Relaxed structures from a DFT study of these cases:
- the reaction Zn(HCOO)* + F* → Zn vacancy + ZnF(HCOO)(g) at a top Zn atom (originally bonded to 4 F and 1 O) on fluorinated wurtzite ZnO(10-10), with 11.9 F per nm²
- the reaction Zn* + F* + HCOOH(g) → Zn(HCOO)* + HF(g) at a top Zn atom (originally bonded to 4 F and 1 O) on fluorinated wurtzite ZnO(10-10), with 11.9 F per nm²
- the reaction Zn* + 2 F* + HCOOH(g) → Zn vacancy + ZnF(HCOO)(g) + HF(g) at a top Zn atom (originally bonded to 4 F and 1 O) on fluorinated wurtzite ZnO(10-10), with 11.9 F per nm²
- the reaction Zn* + 2 F* → Zn vacancy + ZnF2(g) at a top Zn atom (originally bonded to 4 F and 1 O) on fluorinated wurtzite ZnO(10-10), with 11.9 F per nm²
- a top Zn atom (originally bonded to 4 F and 1 O) carrying 1 HCOO (the surface has 1 F fewer) on fluorinated wurtzite ZnO(10-10), with 11.9 F per nm²

They can include metastable forms and reference structures, such as a clean host or a free molecule. Learned potentials proposed many of the starting structures, and made any amorphous part.

A slab (1 C, 31 F, 1 H, 50 O and 64 Zn atoms), relaxed in r2SCAN+rVV10 with the first 72 atoms held:
147
Lattice="12.232 0 0 -5.4269 10.9622 0 0 0 32.5" pbc="T T F"
F 7.604 2.604 6
F 3.189 5.344 6
F -1.225 8.085 6
F 6.592 10.825 6
F 5.708 0.108 6.566
F 1.293 2.848 6.566
F 9.11 5.589 6.566
F 4.696 8.329 6.566
Zn 0.763 1.065 7.164
Zn 8.58 3.806 7.164
Zn 4.166 6.546 7.164
Zn -0.249 9.287 7.164
Zn 6.806 1.475 7.353
Zn 2.391 4.216 7.353
Zn -2.023 6.957 7.353
Zn 5.794 9.697 7.353
O 2.419 0.333 7.753
O 10.237 3.073 7.753
O 5.822 5.814 7.753
O 1.407 8.554 7.753
F 8.484 0.379 7.923
F 4.069 3.119 7.923
F -0.345 5.86 7.923
F 7.472 8.6 7.923
O 11.643 0.29 8.563
Zn 10.093 1.431 8.645
O 7.228 3.031 8.563
Zn 5.678 4.171 8.645
O 2.813 5.771 8.563
Zn 1.264 6.912 8.645
O -1.601 8.512 8.563
Zn -3.151 9.652 8.645
Zn 3.641 1.34 8.679
Zn -0.774 4.081 8.679
Zn 7.043 6.822 8.679
Zn 2.629 9.562 8.679
F 5.519 0.695 8.988
F 1.105 3.436 8.988
F 8.922 6.176 8.988
F 4.507 8.917 8.988
Zn 12.2 0.006 10.413
Zn 7.785 2.747 10.413
Zn 3.371 5.487 10.413
Zn -1.044 8.228 10.413
O 9.46 1.704 10.505
O 5.045 4.444 10.505
O 0.63 7.185 10.505
O -3.784 9.925 10.505
O 3.331 1.725 10.573
O -1.083 4.466 10.573
O 6.734 7.206 10.573
O 2.319 9.947 10.573
Zn 6.114 0.017 10.766
Zn 1.699 2.757 10.766
Zn -2.716 5.498 10.766
Zn 5.102 8.238 10.766
Zn 9.171 0.023 11.44
Zn 10.832 2.724 11.447
Zn 4.756 2.763 11.44
Zn 0.342 5.504 11.44
Zn 6.417 5.465 11.447
Zn -4.073 8.244 11.44
Zn 2.002 8.205 11.447
Zn -2.412 10.946 11.447
O 0.27 1.677 11.48
O 6.446 1.766 11.519
O 8.087 4.417 11.48
O 2.031 4.507 11.519
O -2.384 7.247 11.519
O 3.673 7.158 11.48
O -0.742 9.898 11.48
O 5.433 9.988 11.519
O 2.478 0.301 13.339
O 8.656 0.389 13.308
Zn 0.797 1.336 13.348
O 4.246 3.133 13.309
Zn 8.617 4.053 13.341
O 5.89 5.768 13.344
O -0.159 5.863 13.325
Zn 4.198 6.789 13.343
O 1.476 8.513 13.338
O 7.662 8.603 13.308
Zn -0.193 9.565 13.34
Zn 6.984 1.418 13.378
O 10.307 3.032 13.355
Zn 2.557 4.145 13.382
Zn -1.831 6.898 13.373
Zn 5.987 9.62 13.364
Zn 7.339 6.844 14.038
Zn 2.912 9.593 14.037
Zn 3.904 1.384 14.061
Zn -0.515 4.13 14.101
O 5.549 0.355 14.213
O 1.122 3.081 14.229
O 8.974 5.8 14.19
O 4.545 8.553 14.184
O 11.663 0.334 14.309
O 2.843 5.81 14.342
O -1.543 8.571 14.306
Zn 9.99 1.363 14.421
O 7.273 3.073 14.357
Zn 5.585 4.102 14.423
Zn 1.17 6.857 14.439
Zn -3.225 9.583 14.413
F 3.311 2.07 15.837
F 6.733 7.489 15.82
F 2.286 10.225 15.827
F -1.078 4.757 15.93
Zn 0.073 0.019 16.135
Zn 1.413 2.712 16.13
Zn 9.261 5.468 16.094
Zn 4.863 8.146 16.062
Zn 0.412 10.936 16.107
Zn 7.931 2.795 16.208
Zn 3.456 5.506 16.202
Zn -0.933 8.32 16.181
O -3.802 9.879 16.245
O 9.433 1.587 16.287
O 5.032 4.387 16.275
O 0.627 7.2 16.283
F -2.661 7.335 16.615
F 5.26 9.927 16.844
F 6.308 1.733 16.89
F 1.788 4.507 16.86
O 0.278 1.624 17.081
O 8.092 4.445 17.088
O 3.688 7.16 17.054
O -0.827 9.974 17.053
Zn 3.543 10.958 17.429
Zn 4.632 2.828 17.48
Zn 0.157 5.688 17.536
Zn 8.006 8.329 17.462
Zn 6.399 5.175 17.625
Zn 2.031 7.885 17.646
Zn -2.488 10.693 17.642
Zn 10.813 2.163 17.712
F 3.505 1.497 18.27
F 6.95 6.935 18.259
F 2.428 9.663 18.28
O -0.967 3.879 18.515
O -1.585 5.971 18.61
F 5.499 3.931 18.817
F 1.288 6.572 18.84
F -3.444 9.473 18.81
F 9.801 0.992 18.86
C -1.775 4.782 18.923
H 9.606 4.501 19.551

A slab (1 C, 31 F, 1 H, 50 O and 64 Zn atoms), relaxed in r2SCAN+rVV10 with the first 72 atoms held:
147
Lattice="12.232 0 0 -5.4269 10.9622 0 0 0 32.5" pbc="T T F"
F 7.604 2.604 6
F 3.189 5.344 6
F -1.225 8.085 6
F 6.592 10.825 6
F 5.708 0.108 6.566
F 1.293 2.848 6.566
F 9.11 5.589 6.566
F 4.696 8.329 6.566
Zn 0.763 1.065 7.164
Zn 8.58 3.806 7.164
Zn 4.166 6.546 7.164
Zn -0.249 9.287 7.164
Zn 6.806 1.475 7.353
Zn 2.391 4.216 7.353
Zn -2.023 6.957 7.353
Zn 5.794 9.697 7.353
O 2.419 0.333 7.753
O 10.237 3.073 7.753
O 5.822 5.814 7.753
O 1.407 8.554 7.753
F 8.484 0.379 7.923
F 4.069 3.119 7.923
F -0.345 5.86 7.923
F 7.472 8.6 7.923
O 11.643 0.29 8.563
Zn 10.093 1.431 8.645
O 7.228 3.031 8.563
Zn 5.678 4.171 8.645
O 2.813 5.771 8.563
Zn 1.264 6.912 8.645
O -1.601 8.512 8.563
Zn -3.151 9.652 8.645
Zn 3.641 1.34 8.679
Zn -0.774 4.081 8.679
Zn 7.043 6.822 8.679
Zn 2.629 9.562 8.679
F 5.519 0.695 8.988
F 1.105 3.436 8.988
F 8.922 6.176 8.988
F 4.507 8.917 8.988
Zn 12.2 0.006 10.413
Zn 7.785 2.747 10.413
Zn 3.371 5.487 10.413
Zn -1.044 8.228 10.413
O 9.46 1.704 10.505
O 5.045 4.444 10.505
O 0.63 7.185 10.505
O -3.784 9.925 10.505
O 3.331 1.725 10.573
O -1.083 4.466 10.573
O 6.734 7.206 10.573
O 2.319 9.947 10.573
Zn 6.114 0.017 10.766
Zn 1.699 2.757 10.766
Zn -2.716 5.498 10.766
Zn 5.102 8.238 10.766
Zn 9.171 0.023 11.44
Zn 10.832 2.724 11.447
Zn 4.756 2.763 11.44
Zn 0.342 5.504 11.44
Zn 6.417 5.465 11.447
Zn -4.073 8.244 11.44
Zn 2.002 8.205 11.447
Zn -2.412 10.946 11.447
O 0.27 1.677 11.48
O 6.446 1.766 11.519
O 8.087 4.417 11.48
O 2.031 4.507 11.519
O -2.384 7.247 11.519
O 3.673 7.158 11.48
O -0.742 9.898 11.48
O 5.433 9.988 11.519
O 2.484 0.293 13.346
O 8.663 0.395 13.303
Zn 0.805 1.335 13.35
O 10.3 3.041 13.342
O 4.247 3.13 13.308
Zn 8.605 4.055 13.341
O 5.876 5.768 13.339
O -0.157 5.876 13.316
Zn 4.195 6.801 13.346
O 1.474 8.517 13.338
O 7.66 8.615 13.309
Zn -0.207 9.554 13.349
Zn 6.979 1.408 13.381
Zn 2.568 4.149 13.378
Zn -1.84 6.893 13.378
Zn 5.976 9.624 13.372
Zn 7.304 6.864 14.036
Zn 2.912 9.6 14.037
Zn 3.912 1.381 14.059
Zn -0.505 4.127 14.054
O 5.546 0.343 14.219
O 1.129 3.09 14.229
O 8.938 5.818 14.174
O 4.541 8.553 14.211
O 11.673 0.336 14.313
O 7.261 3.071 14.348
O 2.842 5.815 14.339
O -1.535 8.546 14.348
Zn 10 1.37 14.408
Zn 5.579 4.107 14.43
Zn 1.173 6.865 14.433
Zn -3.216 9.572 14.418
F 3.324 2.077 15.835
F -1.151 4.826 15.828
F 6.704 7.496 15.825
F 2.301 10.27 15.798
Zn 0.103 0.024 16.139
Zn 1.44 2.734 16.132
Zn 9.166 5.45 16.07
Zn 4.829 8.168 16.109
Zn 0.431 10.914 16.116
Zn 7.908 2.792 16.204
Zn 3.444 5.534 16.198
Zn -0.925 8.261 16.228
O 9.47 1.663 16.264
O 5.003 4.402 16.271
O 0.666 7.149 16.304
O -3.784 9.852 16.26
F -2.63 7.25 16.729
F 5.296 9.942 16.85
F 6.284 1.737 16.88
F 1.794 4.534 16.908
O 0.309 1.633 17.063
O 8.007 4.45 17.07
O 3.628 7.178 17.089
O -0.78 9.925 17.079
Zn 9.07 0.116 17.439
Zn 0.025 5.597 17.399
Zn 4.616 2.829 17.468
Zn 8.006 8.311 17.471
Zn -2.452 10.654 17.64
Zn 10.876 2.332 17.661
Zn 6.352 5.187 17.659
Zn 2.007 7.954 17.684
F -0.765 4.043 18.244
F 2.559 9.772 18.225
F 3.528 1.458 18.261
F 6.893 6.963 18.265
F 9.908 1.163 18.837
F 5.391 3.971 18.827
O -0.812 6.719 18.79
F -3.376 9.414 18.819
O 1.103 7.729 19.38
C -0.105 7.431 19.549
H -0.594 7.822 20.451

A slab (1 C, 31 F, 1 H, 50 O and 64 Zn atoms), relaxed in r2SCAN+rVV10 with the first 72 atoms held:
147
Lattice="12.232 0 0 -5.4269 10.9622 0 0 0 32.5" pbc="T T F"
F 7.604 2.604 6
F 3.189 5.344 6
F -1.225 8.085 6
F 6.592 10.825 6
F 5.708 0.108 6.566
F 1.293 2.848 6.566
F 9.11 5.589 6.566
F 4.696 8.329 6.566
Zn 0.763 1.065 7.164
Zn 8.58 3.806 7.164
Zn 4.166 6.546 7.164
Zn -0.249 9.287 7.164
Zn 6.806 1.475 7.353
Zn 2.391 4.216 7.353
Zn -2.023 6.957 7.353
Zn 5.794 9.697 7.353
O 2.419 0.333 7.753
O 10.237 3.073 7.753
O 5.822 5.814 7.753
O 1.407 8.554 7.753
F 8.484 0.379 7.923
F 4.069 3.119 7.923
F -0.345 5.86 7.923
F 7.472 8.6 7.923
O 11.643 0.29 8.563
Zn 10.093 1.431 8.645
O 7.228 3.031 8.563
Zn 5.678 4.171 8.645
O 2.813 5.771 8.563
Zn 1.264 6.912 8.645
O -1.601 8.512 8.563
Zn -3.151 9.652 8.645
Zn 3.641 1.34 8.679
Zn -0.774 4.081 8.679
Zn 7.043 6.822 8.679
Zn 2.629 9.562 8.679
F 5.519 0.695 8.988
F 1.105 3.436 8.988
F 8.922 6.176 8.988
F 4.507 8.917 8.988
Zn 12.2 0.006 10.413
Zn 7.785 2.747 10.413
Zn 3.371 5.487 10.413
Zn -1.044 8.228 10.413
O 9.46 1.704 10.505
O 5.045 4.444 10.505
O 0.63 7.185 10.505
O -3.784 9.925 10.505
O 3.331 1.725 10.573
O -1.083 4.466 10.573
O 6.734 7.206 10.573
O 2.319 9.947 10.573
Zn 6.114 0.017 10.766
Zn 1.699 2.757 10.766
Zn -2.716 5.498 10.766
Zn 5.102 8.238 10.766
Zn 9.171 0.023 11.44
Zn 10.832 2.724 11.447
Zn 4.756 2.763 11.44
Zn 0.342 5.504 11.44
Zn 6.417 5.465 11.447
Zn -4.073 8.244 11.44
Zn 2.002 8.205 11.447
Zn -2.412 10.946 11.447
O 0.27 1.677 11.48
O 6.446 1.766 11.519
O 8.087 4.417 11.48
O 2.031 4.507 11.519
O -2.384 7.247 11.519
O 3.673 7.158 11.48
O -0.742 9.898 11.48
O 5.433 9.988 11.519
O 2.479 0.307 13.342
O 8.669 0.382 13.318
O 4.249 3.127 13.313
Zn 8.614 4.051 13.345
O 5.895 5.756 13.343
O -0.163 5.864 13.314
Zn 4.208 6.774 13.328
O 1.463 8.525 13.325
O 7.656 8.615 13.307
Zn 0.794 1.346 13.354
Zn 6.99 1.407 13.379
O 10.3 3.019 13.36
Zn 2.563 4.136 13.381
Zn -1.824 6.906 13.363
Zn -0.212 9.568 13.351
Zn 5.984 9.645 13.372
Zn 7.335 6.849 14.017
Zn 2.923 9.578 14.023
Zn 3.906 1.385 14.081
Zn -0.527 4.13 14.09
O 5.551 0.351 14.226
O 1.117 3.094 14.233
O 8.976 5.821 14.168
O 4.556 8.535 14.161
O 11.677 0.345 14.337
O 2.842 5.813 14.325
O -1.569 8.567 14.33
O 7.281 3.059 14.355
Zn 5.602 4.088 14.429
Zn 1.177 6.86 14.394
Zn -3.248 9.602 14.418
Zn 9.988 1.361 14.465
F 3.262 2.058 15.845
F 6.769 7.468 15.821
F 2.285 10.134 15.826
F -1.087 4.795 15.891
Zn 4.885 8.106 16.032
Zn 1.372 2.745 16.141
Zn 9.269 5.475 16.058
Zn 0.447 10.938 16.122
Zn 0.079 0.054 16.192
Zn 7.93 2.802 16.235
Zn 3.473 5.542 16.176
O 0.652 7.221 16.239
Zn -0.938 8.318 16.182
O 9.391 1.564 16.328
O 5.006 4.39 16.259
O -3.8 9.875 16.27
F 5.289 9.884 16.742
F 6.275 1.754 16.884
F 1.86 4.515 16.89
F -2.521 7.221 16.902
O 7.999 4.518 16.971
O 3.657 7.196 17.047
O 0.188 1.703 17.084
O -0.796 9.963 17.058
Zn 3.591 10.912 17.419
Zn 4.599 2.841 17.47
Zn 0.313 5.769 17.486
Zn 8.017 8.321 17.468
Zn 6.358 5.2 17.632
Zn 2.033 8.011 17.609
Zn -2.451 10.673 17.663
Zn 10.764 2.151 17.86
F 3.502 1.488 18.276
F 6.926 6.964 18.272
F 2.347 9.77 18.297
O -0.633 4.467 18.476
F 10.146 0.573 18.824
F 5.421 3.979 18.809
F -3.386 9.431 18.823
F 1.106 6.888 18.862
O 9.809 3.372 19.088
C -1.733 4.406 19.111
H -2.071 5.269 19.698

A slab (1 C, 31 F, 1 H, 50 O and 64 Zn atoms), relaxed in r2SCAN+rVV10 with the first 72 atoms held:
147
Lattice="12.232 0 0 -5.4269 10.9622 0 0 0 32.5" pbc="T T F"
F 7.604 2.604 6
F 3.189 5.344 6
F -1.225 8.085 6
F 6.592 10.825 6
F 5.708 0.108 6.566
F 1.293 2.848 6.566
F 9.11 5.589 6.566
F 4.696 8.329 6.566
Zn 0.763 1.065 7.164
Zn 8.58 3.806 7.164
Zn 4.166 6.546 7.164
Zn -0.249 9.287 7.164
Zn 6.806 1.475 7.353
Zn 2.391 4.216 7.353
Zn -2.023 6.957 7.353
Zn 5.794 9.697 7.353
O 2.419 0.333 7.753
O 10.237 3.073 7.753
O 5.822 5.814 7.753
O 1.407 8.554 7.753
F 8.484 0.379 7.923
F 4.069 3.119 7.923
F -0.345 5.86 7.923
F 7.472 8.6 7.923
O 11.643 0.29 8.563
Zn 10.093 1.431 8.645
O 7.228 3.031 8.563
Zn 5.678 4.171 8.645
O 2.813 5.771 8.563
Zn 1.264 6.912 8.645
O -1.601 8.512 8.563
Zn -3.151 9.652 8.645
Zn 3.641 1.34 8.679
Zn -0.774 4.081 8.679
Zn 7.043 6.822 8.679
Zn 2.629 9.562 8.679
F 5.519 0.695 8.988
F 1.105 3.436 8.988
F 8.922 6.176 8.988
F 4.507 8.917 8.988
Zn 12.2 0.006 10.413
Zn 7.785 2.747 10.413
Zn 3.371 5.487 10.413
Zn -1.044 8.228 10.413
O 9.46 1.704 10.505
O 5.045 4.444 10.505
O 0.63 7.185 10.505
O -3.784 9.925 10.505
O 3.331 1.725 10.573
O -1.083 4.466 10.573
O 6.734 7.206 10.573
O 2.319 9.947 10.573
Zn 6.114 0.017 10.766
Zn 1.699 2.757 10.766
Zn -2.716 5.498 10.766
Zn 5.102 8.238 10.766
Zn 9.171 0.023 11.44
Zn 10.832 2.724 11.447
Zn 4.756 2.763 11.44
Zn 0.342 5.504 11.44
Zn 6.417 5.465 11.447
Zn -4.073 8.244 11.44
Zn 2.002 8.205 11.447
Zn -2.412 10.946 11.447
O 0.27 1.677 11.48
O 6.446 1.766 11.519
O 8.087 4.417 11.48
O 2.031 4.507 11.519
O -2.384 7.247 11.519
O 3.673 7.158 11.48
O -0.742 9.898 11.48
O 5.433 9.988 11.519
O 2.479 0.306 13.342
O 8.669 0.383 13.318
O 4.249 3.127 13.312
Zn 8.614 4.051 13.345
O 5.895 5.755 13.342
O -0.163 5.864 13.314
Zn 4.208 6.774 13.327
O 1.463 8.525 13.325
O 7.656 8.614 13.307
Zn 0.794 1.347 13.354
Zn 6.991 1.408 13.379
O 10.3 3.02 13.361
Zn 2.562 4.136 13.382
Zn -1.825 6.905 13.364
Zn -0.213 9.568 13.351
Zn 5.984 9.645 13.372
Zn 7.334 6.849 14.017
Zn 2.923 9.578 14.022
Zn 3.906 1.384 14.079
Zn -0.528 4.13 14.093
O 5.551 0.35 14.226
O 1.117 3.094 14.235
O 8.976 5.82 14.172
O 4.556 8.534 14.161
O 11.677 0.345 14.336
O 2.842 5.814 14.324
O -1.568 8.567 14.331
O 7.282 3.059 14.356
Zn 5.602 4.087 14.428
Zn 1.176 6.86 14.392
Zn -3.247 9.601 14.417
Zn 9.988 1.362 14.465
F 3.264 2.057 15.843
F 6.767 7.466 15.821
F 2.285 10.135 15.824
F -1.088 4.796 15.894
Zn 4.884 8.105 16.031
Zn 1.374 2.744 16.144
Zn 9.265 5.475 16.063
Zn 0.446 10.938 16.121
Zn 0.081 0.051 16.189
Zn 7.929 2.802 16.236
Zn 3.474 5.544 16.175
O 0.652 7.224 16.237
Zn -0.939 8.32 16.184
O 9.39 1.564 16.328
O 5.006 4.391 16.258
O -3.799 9.872 16.269
F 5.287 9.884 16.739
F 6.272 1.755 16.885
F 1.863 4.515 16.887
F -2.52 7.221 16.906
O 7.998 4.517 16.977
O 3.655 7.198 17.048
O 0.191 1.698 17.084
O -0.799 9.965 17.058
Zn 3.589 10.912 17.417
Zn 4.594 2.843 17.466
Zn 0.316 5.772 17.483
Zn 8.017 8.322 17.469
Zn 6.356 5.2 17.634
Zn 2.032 8.015 17.61
Zn -2.451 10.677 17.666
Zn 10.767 2.144 17.858
F 3.49 1.496 18.275
F 6.925 6.965 18.272
F 2.339 9.776 18.296
O -0.609 4.461 18.478
F 10.143 0.569 18.823
F 5.408 3.984 18.808
F -3.394 9.44 18.824
F 1.096 6.9 18.862
O 9.832 3.369 19.093
C -1.702 4.398 19.122
H -2.03 5.256 19.723

A molecule (1 C, 1 F, 1 H, 2 O and 1 Zn atoms), relaxed in r2SCAN+rVV10:
6
pbc="F F F"
Zn 0.175 0.986 0.705
F 0.425 2.383 1.706
O -0.931 0.117 -0.73
C -0.156 -0.874 -0.626
O 0.799 -0.857 0.201
H -0.313 -1.756 -1.256
